Relaxed structures: Fd-3m ScNi2(100) on Im-3m W(100)

4 cells of ScNi2(100) on 9 of W(100), with [01-1] along [001]; the film is strained by −2.0% and −2.0% in the plane and +2.2% along its normal. The learned potential PET-MAD placed the film on the substrate, for up to three pairs of terminations. DFT then relaxed up to 6 Å on each side of the interface, with the rest of the substrate held and the rest of the film rigid, and the same atoms of each slab alone.

The interface (56 Ni, 28 Sc and 72 W atoms), relaxed in r2SCAN+rVV10:
156
Lattice="9.4765 0 0 0 9.4765 0 0 0 38.4" pbc="T T F"
W 1.586 1.579 7.421
W 4.745 1.579 7.421
W 7.904 1.579 7.421
W 1.586 4.738 7.421
W 4.745 4.738 7.421
W 7.904 4.738 7.421
W 1.586 7.897 7.421
W 4.745 7.897 7.421
W 7.904 7.897 7.421
W 0.002 0.001 8.816
W 3.161 0.001 8.816
W 6.32 0.001 8.816
W 0.002 3.159 8.816
W 3.161 3.159 8.816
W 6.32 3.159 8.816
W 0.002 6.318 8.816
W 3.161 6.318 8.816
W 6.32 6.318 8.816
W 1.58 1.579 10.467
W 4.739 1.579 10.467
W 7.898 1.579 10.467
W 1.58 4.738 10.467
W 4.739 4.738 10.467
W 7.898 4.738 10.467
W 1.58 7.897 10.467
W 4.739 7.897 10.467
W 7.898 7.897 10.467
W 0 0 12.011
W 3.159 0 12.011
W 6.318 0 12.011
W 0 3.159 12.011
W 3.159 3.159 12.011
W 6.318 3.159 12.011
W 0 6.318 12.011
W 3.159 6.318 12.011
W 6.318 6.318 12.011
W 1.574 1.571 13.602
W 4.742 1.576 13.602
W 7.889 1.574 13.605
W 1.575 4.737 13.585
W 4.735 4.738 13.598
W 7.897 4.737 13.604
W 1.575 7.898 13.604
W 4.742 7.897 13.603
W 7.888 7.895 13.604
W 3.148 3.151 15.142
W 9.475 3.149 15.167
W 6.321 3.168 15.162
W 3.149 6.32 15.159
W 6.312 6.311 15.167
W 9.475 6.316 15.167
W 3.18 9.471 15.169
W 6.316 9.471 15.21
W 9.441 9.464 15.178
W 1.552 1.544 16.725
W 1.568 4.732 16.705
W 1.568 7.902 16.746
W 4.791 1.586 16.756
W 7.85 1.585 16.794
W 7.944 4.742 16.79
W 4.703 4.752 16.753
W 7.829 7.849 16.781
W 4.763 7.878 16.782
W 3.298 0.018 18.243
W 3.119 3.079 18.166
W 9.266 9.388 18.245
W 0.055 3.055 18.308
W 6.33 3.349 18.259
W 6.284 6.202 18.328
W 0.084 6.377 18.308
W 3.066 6.378 18.273
W 6.304 0.004 18.639
Ni 1.419 1.136 19.449
Ni 1.587 4.663 19.435
Ni 1.65 8.078 19.536
Ni 4.944 1.954 19.603
Ni 7.705 1.962 19.647
Ni 4.759 7.614 19.623
Ni 7.765 7.559 19.67
Sc 4.345 4.762 20.171
Sc 8.283 4.791 20.223
Ni 2.793 2.715 20.457
Sc 8.646 0.081 20.964
Sc 3.744 0.189 20.976
Ni 6.275 3.555 21.235
Ni 6.242 6.105 21.213
Ni 1.322 6.125 21.269
Ni 6.244 1.245 21.508
Ni 6.197 8.423 21.452
Ni 1.159 3.761 21.561
Ni 1.392 1.407 21.791
Ni 1.422 8.44 21.75
Sc 3.746 7.048 22.159
Sc 8.522 7.06 22.346
Sc 8.524 2.611 22.362
Sc 3.961 2.653 22.507
Ni 2.572 4.911 23.15
Ni 5.016 4.917 23.088
Ni 7.317 4.858 23.135
Ni 4.999 0.118 23.271
Ni 7.352 0.094 23.293
Ni 0.23 4.953 23.277
Ni 0.246 0.131 23.413
Ni 2.61 0.156 23.387
Sc 6.108 7.258 24.05
Sc 1.449 7.239 24.116
Sc 1.427 2.535 24.159
Sc 6.242 2.485 24.15
Ni 3.809 6.076 24.921
Ni 3.833 1.346 25.011
Ni 8.507 1.329 25.021
Ni 3.818 3.727 24.957
Ni 8.513 3.711 24.968
Ni 8.471 6.075 24.986
Ni 3.816 8.436 25.008
Ni 8.505 8.417 25.027
Sc 1.421 0.146 25.848
Sc 6.159 0.146 25.848
Sc 1.421 4.884 25.848
Sc 6.159 4.884 25.848
Ni 0.241 2.515 26.733
Ni 2.599 2.516 26.735
Ni 4.979 2.515 26.733
Ni 7.337 2.516 26.735
Ni 0.241 7.254 26.733
Ni 2.599 7.254 26.735
Ni 4.979 7.254 26.733
Ni 7.337 7.254 26.735
Sc 3.791 0.147 27.555
Sc 8.529 0.147 27.555
Sc 3.791 4.886 27.555
Sc 8.529 4.886 27.555
Ni 1.42 1.332 28.503
Ni 6.158 1.332 28.503
Ni 1.421 3.697 28.503
Ni 6.159 3.697 28.503
Ni 1.42 6.071 28.503
Ni 6.158 6.071 28.503
Ni 1.421 8.435 28.503
Ni 6.159 8.435 28.503
Sc 3.793 2.516 29.231
Sc 8.531 2.516 29.231
Sc 3.793 7.254 29.231
Sc 8.531 7.254 29.231
Ni 0.194 0.145 30.173
Ni 2.648 0.148 30.169
Ni 4.932 0.145 30.173
Ni 7.386 0.148 30.169
Ni 0.194 4.884 30.173
Ni 2.648 4.887 30.169
Ni 4.932 4.884 30.173
Ni 7.386 4.887 30.169
Sc 1.424 2.513 31.002
Sc 6.162 2.513 31.002
Sc 1.424 7.252 31.002
Sc 6.162 7.252 31.002

The strained slab of Fd-3m ScNi2(100) alone (56 Ni and 28 Sc atoms), relaxed in r2SCAN+rVV10:
84
Lattice="9.4765 0 0 0 9.4765 0 0 0 25.6" pbc="T T F"
Ni 0.189 2.471 7.255
Ni 2.603 2.471 7.259
Ni 4.928 2.471 7.255
Ni 7.342 2.471 7.259
Ni 0.189 7.209 7.255
Ni 2.603 7.209 7.259
Ni 4.928 7.209 7.255
Ni 7.342 7.209 7.259
Sc 3.764 0.102 7.792
Sc 8.502 0.102 7.792
Sc 3.764 4.84 7.792
Sc 8.502 4.84 7.792
Ni 1.393 1.29 8.876
Ni 6.131 1.29 8.876
Ni 1.394 3.652 8.876
Ni 6.132 3.652 8.876
Ni 1.393 6.028 8.876
Ni 6.131 6.028 8.876
Ni 1.394 8.39 8.876
Ni 6.132 8.39 8.876
Sc 3.763 2.471 9.666
Sc 8.502 2.471 9.666
Sc 3.763 7.209 9.666
Sc 8.502 7.209 9.666
Ni 0.217 0.102 10.568
Ni 2.571 0.102 10.567
Ni 4.955 0.102 10.568
Ni 7.309 0.102 10.567
Ni 0.217 4.84 10.568
Ni 2.571 4.84 10.567
Ni 4.955 4.84 10.568
Ni 7.309 4.84 10.567
Sc 1.394 2.471 11.462
Sc 6.132 2.471 11.462
Sc 1.394 7.209 11.462
Sc 6.132 7.209 11.462
Ni 3.762 1.285 12.304
Ni 8.501 1.285 12.304
Ni 3.762 3.657 12.304
Ni 8.501 3.657 12.304
Ni 3.762 6.023 12.304
Ni 8.501 6.023 12.304
Ni 3.762 8.395 12.304
Ni 8.501 8.395 12.304
Sc 1.394 0.102 13.166
Sc 6.132 0.102 13.166
Sc 1.394 4.84 13.166
Sc 6.132 4.84 13.166
Ni 0.214 2.471 14.052
Ni 2.572 2.472 14.053
Ni 4.952 2.471 14.052
Ni 7.31 2.472 14.053
Ni 0.214 7.21 14.052
Ni 2.572 7.21 14.053
Ni 4.952 7.21 14.052
Ni 7.31 7.21 14.053
Sc 3.764 0.103 14.873
Sc 8.502 0.103 14.873
Sc 3.764 4.841 14.873
Sc 8.502 4.841 14.873
Ni 1.393 1.288 15.822
Ni 6.131 1.288 15.822
Ni 1.394 3.653 15.821
Ni 6.132 3.653 15.821
Ni 1.393 6.027 15.822
Ni 6.131 6.027 15.822
Ni 1.394 8.391 15.821
Ni 6.132 8.391 15.821
Sc 3.766 2.472 16.55
Sc 8.504 2.472 16.55
Sc 3.766 7.21 16.55
Sc 8.504 7.21 16.55
Ni 0.167 0.101 17.492
Ni 2.621 0.104 17.487
Ni 4.905 0.101 17.492
Ni 7.36 0.104 17.487
Ni 0.167 4.84 17.492
Ni 2.621 4.843 17.487
Ni 4.905 4.84 17.492
Ni 7.36 4.843 17.487
Sc 1.397 2.469 18.321
Sc 6.135 2.469 18.321
Sc 1.397 7.207 18.321
Sc 6.135 7.207 18.321

The interface (56 Ni, 28 Sc and 72 W atoms), relaxed in r2SCAN+rVV10:
156
Lattice="9.4765 0 0 0 9.4765 0 0 0 38.4" pbc="T T F"
W 1.586 1.579 7.342
W 4.745 1.579 7.342
W 7.904 1.579 7.342
W 1.586 4.738 7.342
W 4.745 4.738 7.342
W 7.904 4.738 7.342
W 1.586 7.897 7.342
W 4.745 7.897 7.342
W 7.904 7.897 7.342
W 0.002 0.001 8.737
W 3.161 0.001 8.737
W 6.32 0.001 8.737
W 0.002 3.159 8.737
W 3.161 3.159 8.737
W 6.32 3.159 8.737
W 0.002 6.318 8.737
W 3.161 6.318 8.737
W 6.32 6.318 8.737
W 1.58 1.579 10.388
W 4.739 1.579 10.388
W 7.898 1.579 10.388
W 1.58 4.738 10.388
W 4.739 4.738 10.388
W 7.898 4.738 10.388
W 1.58 7.897 10.388
W 4.739 7.897 10.388
W 7.898 7.897 10.388
W 0 0 11.931
W 3.159 0 11.931
W 6.318 0 11.931
W 0 3.159 11.931
W 3.159 3.159 11.931
W 6.318 3.159 11.931
W 0 6.318 11.931
W 3.159 6.318 11.931
W 6.318 6.318 11.931
W 1.58 1.571 13.525
W 4.738 1.576 13.523
W 7.897 1.571 13.525
W 1.577 4.739 13.517
W 4.738 4.74 13.496
W 7.899 4.739 13.516
W 1.579 7.907 13.525
W 4.738 7.902 13.524
W 7.897 7.908 13.526
W 0 0 15.136
W 3.166 0.001 15.102
W 6.311 0.001 15.102
W 0 3.134 15.071
W 3.157 3.153 15.08
W 6.32 3.153 15.079
W 0 6.345 15.074
W 3.157 6.331 15.082
W 6.32 6.33 15.082
W 1.575 4.741 16.634
W 4.738 4.747 16.583
W 7.901 4.741 16.636
W 1.589 1.559 16.691
W 4.738 1.61 16.703
W 7.888 1.559 16.692
W 1.587 7.921 16.696
W 4.739 7.875 16.708
W 7.89 7.922 16.697
W 0.001 3.154 18.123
W 0.001 6.324 18.128
W 3.249 0.006 18.202
W 6.23 0.007 18.203
W 3.139 3.395 18.234
W 6.334 3.393 18.233
W 3.137 6.097 18.254
W 6.339 6.1 18.251
W 0 0.003 18.482
Ni 1.905 1.634 19.403
Ni 7.573 1.637 19.404
Ni 1.889 7.864 19.411
Ni 7.587 7.863 19.413
Ni 1.29 4.693 19.792
Ni 8.183 4.693 19.776
Sc 4.738 2.02 19.983
Sc 4.739 7.505 19.991
Ni 3.609 4.785 20.541
Ni 5.862 4.783 20.539
Sc 0.001 2.448 20.713
Sc 0 6.942 20.727
Ni 3.424 0.033 20.877
Ni 6.054 0.033 20.877
Ni 1.146 0.004 21.071
Ni 8.331 0.004 21.07
Sc 2.547 2.509 21.854
Sc 6.93 2.521 21.852
Sc 2.542 7.083 21.887
Sc 6.932 7.072 21.886
Ni 4.737 3.642 22.591
Ni 4.736 5.928 22.583
Ni 4.739 1.209 22.668
Ni 4.738 8.365 22.673
Ni 0.002 3.668 22.816
Ni 0 8.329 22.848
Ni 0 1.203 22.859
Ni 0 5.888 22.888
Sc 2.362 0.06 23.595
Sc 7.113 0.061 23.59
Sc 2.39 4.784 23.66
Sc 7.085 4.784 23.671
Ni 3.562 2.434 24.433
Ni 5.912 2.435 24.436
Ni 3.562 7.141 24.438
Ni 5.91 7.141 24.441
Ni 1.192 2.44 24.487
Ni 8.281 2.441 24.481
Ni 1.195 7.147 24.503
Ni 8.276 7.147 24.498
Sc 4.737 0.049 25.353
Sc 9.475 0.049 25.353
Sc 4.737 4.787 25.353
Sc 9.475 4.787 25.353
Ni 2.367 1.23 26.211
Ni 7.106 1.23 26.211
Ni 2.367 3.608 26.212
Ni 7.105 3.608 26.212
Ni 2.367 5.968 26.211
Ni 7.106 5.968 26.211
Ni 2.367 8.346 26.212
Ni 7.105 8.346 26.212
Sc 4.719 2.418 27.072
Sc 9.457 2.418 27.072
Sc 4.719 7.156 27.072
Sc 9.457 7.156 27.072
Ni 1.188 0.051 27.967
Ni 3.56 0.051 27.962
Ni 5.926 0.051 27.967
Ni 8.299 0.051 27.962
Ni 1.188 4.789 27.967
Ni 3.56 4.789 27.962
Ni 5.926 4.789 27.967
Ni 8.299 4.789 27.962
Sc 2.313 2.418 28.771
Sc 7.051 2.418 28.771
Sc 2.313 7.157 28.771
Sc 7.051 7.157 28.771
Ni 4.732 1.256 29.664
Ni 9.47 1.256 29.664
Ni 4.731 3.58 29.663
Ni 9.47 3.58 29.663
Ni 4.732 5.994 29.664
Ni 9.47 5.994 29.664
Ni 4.731 8.318 29.663
Ni 9.47 8.318 29.663
Sc 2.265 0.049 30.58
Sc 7.003 0.049 30.58
Sc 2.265 4.787 30.58
Sc 7.003 4.787 30.58
Ni 3.184 2.416 31.028
Ni 7.922 2.416 31.028
Ni 3.184 7.155 31.028
Ni 7.922 7.155 31.028

The strained slab of Fd-3m ScNi2(100) alone (56 Ni and 28 Sc atoms), relaxed in r2SCAN+rVV10:
84
Lattice="9.4765 0 0 0 9.4765 0 0 0 25.6" pbc="T T F"
Ni 2.369 1.362 7.053
Ni 7.107 1.362 7.053
Ni 2.369 8.249 7.053
Ni 7.107 8.249 7.053
Sc -0.001 2.43 7.56
Sc 4.738 2.429 7.56
Sc 0 7.182 7.56
Sc 4.738 7.183 7.56
Ni 1.223 4.805 8.509
Ni 3.514 4.806 8.504
Ni 5.961 4.805 8.509
Ni 8.252 4.806 8.504
Ni 1.19 0.067 8.58
Ni 3.547 0.067 8.579
Ni 5.928 0.067 8.58
Ni 8.285 0.068 8.579
Sc 2.367 2.432 9.395
Sc 7.105 2.432 9.395
Sc 2.368 7.179 9.395
Sc 7.106 7.179 9.395
Ni 4.734 3.624 10.179
Ni 9.472 3.624 10.18
Ni 4.734 5.987 10.18
Ni 9.473 5.987 10.18
Ni 4.736 1.25 10.255
Ni 9.474 1.25 10.254
Ni 4.736 8.361 10.254
Ni 9.474 8.361 10.254
Sc 2.364 4.806 11.129
Sc 7.103 4.806 11.129
Sc 2.364 0.067 11.157
Sc 7.103 0.067 11.157
Ni 1.175 2.452 11.975
Ni 3.554 2.451 11.971
Ni 5.913 2.452 11.975
Ni 8.292 2.451 11.971
Ni 1.175 7.159 11.975
Ni 3.554 7.16 11.971
Ni 5.913 7.159 11.975
Ni 8.292 7.16 11.971
Sc 4.734 0.066 12.849
Sc 9.472 0.066 12.849
Sc 4.734 4.804 12.849
Sc 9.472 4.804 12.849
Ni 2.364 1.247 13.706
Ni 7.103 1.247 13.706
Ni 2.364 3.625 13.708
Ni 7.102 3.625 13.708
Ni 2.364 5.985 13.706
Ni 7.103 5.985 13.706
Ni 2.364 8.363 13.708
Ni 7.102 8.363 13.708
Sc 4.716 2.435 14.567
Sc 9.454 2.435 14.567
Sc 4.716 7.174 14.567
Sc 9.454 7.174 14.567
Ni 1.185 0.068 15.463
Ni 3.557 0.068 15.457
Ni 5.923 0.068 15.463
Ni 8.296 0.068 15.457
Ni 1.185 4.806 15.463
Ni 3.557 4.806 15.457
Ni 5.923 4.806 15.463
Ni 8.296 4.806 15.457
Sc 2.31 2.436 16.266
Sc 7.048 2.436 16.266
Sc 2.31 7.174 16.266
Sc 7.048 7.174 16.266
Ni 4.729 1.273 17.16
Ni 9.467 1.273 17.16
Ni 4.728 3.597 17.159
Ni 9.466 3.597 17.159
Ni 4.729 6.011 17.16
Ni 9.467 6.011 17.16
Ni 4.728 8.336 17.159
Ni 9.466 8.336 17.159
Sc 2.262 0.066 18.076
Sc 7 0.066 18.076
Sc 2.262 4.804 18.076
Sc 7 4.804 18.076
Ni 3.181 2.434 18.523
Ni 7.919 2.434 18.523
Ni 3.181 7.172 18.523
Ni 7.919 7.172 18.523

The interface (56 Ni, 28 Sc and 72 W atoms), relaxed in r2SCAN+rVV10:
156
Lattice="9.4765 0 0 0 9.4765 0 0 0 38.4" pbc="T T F"
W 1.586 1.579 7.464
W 4.745 1.579 7.464
W 7.904 1.579 7.464
W 1.586 4.738 7.464
W 4.745 4.738 7.464
W 7.904 4.738 7.464
W 1.586 7.897 7.464
W 4.745 7.897 7.464
W 7.904 7.897 7.464
W 0.002 0.001 8.859
W 3.161 0.001 8.859
W 6.32 0.001 8.859
W 0.002 3.159 8.859
W 3.161 3.159 8.859
W 6.32 3.159 8.859
W 0.002 6.318 8.859
W 3.161 6.318 8.859
W 6.32 6.318 8.859
W 1.58 1.579 10.509
W 4.739 1.579 10.509
W 7.898 1.579 10.509
W 1.58 4.738 10.509
W 4.739 4.738 10.509
W 7.898 4.738 10.509
W 1.58 7.897 10.509
W 4.739 7.897 10.509
W 7.898 7.897 10.509
W 0 0 12.053
W 3.159 0 12.053
W 6.318 0 12.053
W 0 3.159 12.053
W 3.159 3.159 12.053
W 6.318 3.159 12.053
W 0 6.318 12.053
W 3.159 6.318 12.053
W 6.318 6.318 12.053
W 4.736 1.571 13.649
W 7.901 1.568 13.643
W 1.591 4.738 13.645
W 4.732 4.738 13.644
W 7.901 4.738 13.624
W 4.737 7.905 13.649
W 7.901 7.908 13.643
W 1.587 1.571 13.651
W 1.587 7.906 13.651
W 0.013 0 15.231
W 3.163 0 15.239
W 6.319 0 15.225
W 0.024 3.137 15.191
W 3.164 3.143 15.204
W 6.309 3.137 15.187
W 0.024 6.34 15.191
W 3.164 6.334 15.204
W 6.309 6.34 15.187
W 7.905 4.739 16.661
W 4.747 1.575 16.846
W 7.909 1.578 16.798
W 1.59 4.738 16.778
W 4.743 4.738 16.77
W 4.747 7.901 16.846
W 7.909 7.898 16.798
W 1.589 1.575 16.856
W 1.589 7.902 16.856
W 3.177 3.244 18.302
W 6.475 3.349 18.301
W 9.336 3.364 18.323
W 6.475 6.128 18.301
W 9.338 6.113 18.321
W 3.177 6.233 18.302
W 3.18 0 18.417
W 6.411 0 18.363
W 9.399 0 18.381
Sc 5.041 1.965 19.938
Sc 5.042 7.512 19.939
Sc 1.336 1.974 19.961
Ni 4.502 4.738 19.995
Sc 1.336 7.502 19.961
Ni 1.983 4.738 20.079
Ni 6.818 4.739 20.47
Ni 9.162 4.739 20.536
Ni 6.809 0 20.744
Ni 9.153 0 20.793
Ni 2.151 0 20.992
Ni 4.345 0 21.015
Sc 7.941 2.35 21.012
Sc 7.941 7.127 21.014
Sc 3.231 2.591 21.846
Sc 3.23 6.887 21.846
Ni 0.888 3.569 22.327
Ni 5.615 3.571 22.291
Ni 0.888 5.908 22.327
Ni 5.615 5.906 22.291
Ni 0.841 1.193 22.548
Ni 5.67 1.193 22.532
Ni 0.841 8.285 22.548
Ni 5.67 8.284 22.532
Sc 7.995 4.738 23.06
Sc 7.989 0.001 23.226
Sc 3.25 0.001 23.404
Sc 3.255 4.739 23.575
Ni 6.825 2.438 24.146
Ni 6.826 7.04 24.146
Ni 2.045 2.41 24.212
Ni 4.467 2.414 24.199
Ni 9.162 2.432 24.16
Ni 9.162 7.045 24.16
Ni 2.045 7.068 24.212
Ni 4.467 7.063 24.199
Sc 0.774 4.739 25.032
Sc 5.74 4.739 25.027
Sc 0.836 0.001 25.057
Sc 5.672 0.001 25.054
Ni 3.256 1.186 25.928
Ni 7.994 1.186 25.928
Ni 3.256 3.555 25.926
Ni 7.994 3.555 25.926
Ni 3.256 5.924 25.928
Ni 7.994 5.924 25.928
Ni 3.256 8.293 25.926
Ni 7.994 8.293 25.926
Sc 0.888 2.37 26.807
Sc 5.626 2.37 26.807
Sc 0.888 7.109 26.807
Sc 5.626 7.109 26.807
Ni 2.079 0.001 27.655
Ni 4.433 0.001 27.653
Ni 6.818 0.001 27.655
Ni 9.171 0.001 27.653
Ni 2.079 4.739 27.655
Ni 4.433 4.739 27.653
Ni 6.818 4.739 27.655
Ni 9.171 4.739 27.653
Sc 3.258 2.37 28.567
Sc 7.996 2.37 28.567
Sc 3.258 7.108 28.567
Sc 7.996 7.108 28.567
Ni 0.887 1.181 29.339
Ni 5.625 1.181 29.339
Ni 0.888 3.557 29.338
Ni 5.627 3.557 29.338
Ni 0.887 5.919 29.339
Ni 5.625 5.919 29.339
Ni 0.888 8.296 29.338
Ni 5.627 8.296 29.338
Sc 3.259 0 30.413
Sc 7.997 0 30.413
Sc 3.259 4.738 30.413
Sc 7.997 4.738 30.413
Ni 2.109 2.369 30.956
Ni 4.419 2.369 30.963
Ni 6.847 2.369 30.956
Ni 9.157 2.369 30.963
Ni 2.109 7.107 30.956
Ni 4.419 7.108 30.963
Ni 6.847 7.107 30.956
Ni 9.157 7.108 30.963

The strained slab of Fd-3m ScNi2(100) alone (56 Ni and 28 Sc atoms), relaxed in r2SCAN+rVV10:
84
Lattice="9.4765 0 0 0 9.4765 0 0 0 25.6" pbc="T T F"
Sc 0.978 2.37 7.271
Sc 5.717 2.361 7.272
Sc 0.979 7.106 7.271
Sc 5.717 7.114 7.271
Ni 2.213 0.001 8.095
Ni 4.483 0.001 8.094
Ni 6.951 0.001 8.095
Ni 9.222 0.002 8.093
Ni 2.212 4.74 8.094
Ni 4.483 4.74 8.094
Ni 6.95 4.739 8.095
Ni 9.221 4.74 8.094
Sc 3.347 2.372 9.049
Sc 8.086 2.37 9.05
Sc 3.348 7.107 9.05
Sc 8.086 7.109 9.049
Ni 0.978 1.188 9.766
Ni 5.716 1.188 9.766
Ni 0.978 3.552 9.765
Ni 5.716 3.552 9.764
Ni 0.978 5.927 9.766
Ni 5.716 5.926 9.766
Ni 0.977 8.29 9.765
Ni 5.716 8.29 9.766
Sc 3.347 0.002 10.71
Sc 8.085 0.001 10.713
Sc 3.346 4.74 10.713
Sc 8.085 4.74 10.711
Ni 2.155 2.371 11.548
Ni 4.539 2.37 11.549
Ni 6.893 2.371 11.548
Ni 9.278 2.371 11.549
Ni 2.155 7.109 11.548
Ni 4.539 7.109 11.549
Ni 6.893 7.109 11.548
Ni 9.278 7.109 11.549
Sc 0.979 0.002 12.416
Sc 5.715 0.002 12.416
Sc 0.977 4.74 12.417
Sc 5.717 4.74 12.417
Ni 3.347 1.187 13.285
Ni 8.085 1.187 13.285
Ni 3.347 3.556 13.283
Ni 8.085 3.556 13.283
Ni 3.347 5.925 13.285
Ni 8.085 5.925 13.285
Ni 3.347 8.294 13.283
Ni 8.085 8.294 13.283
Sc 0.979 2.371 14.164
Sc 5.717 2.371 14.164
Sc 0.979 7.11 14.164
Sc 5.717 7.11 14.164
Ni 2.171 0.002 15.012
Ni 4.524 0.002 15.01
Ni 6.909 0.002 15.012
Ni 9.262 0.002 15.01
Ni 2.171 4.74 15.012
Ni 4.524 4.74 15.01
Ni 6.909 4.74 15.012
Ni 9.262 4.74 15.01
Sc 3.349 2.371 15.924
Sc 8.087 2.371 15.924
Sc 3.349 7.109 15.924
Sc 8.087 7.109 15.924
Ni 0.978 1.182 16.696
Ni 5.716 1.182 16.696
Ni 0.979 3.558 16.695
Ni 5.718 3.558 16.695
Ni 0.978 5.92 16.696
Ni 5.716 5.92 16.696
Ni 0.979 8.296 16.695
Ni 5.718 8.296 16.695
Sc 3.35 0.001 17.77
Sc 8.089 0.001 17.77
Sc 3.35 4.739 17.77
Sc 8.089 4.739 17.77
Ni 2.2 2.37 18.313
Ni 4.51 2.37 18.32
Ni 6.938 2.37 18.313
Ni 9.248 2.37 18.32
Ni 2.2 7.108 18.313
Ni 4.51 7.109 18.32
Ni 6.938 7.108 18.313
Ni 9.248 7.109 18.32
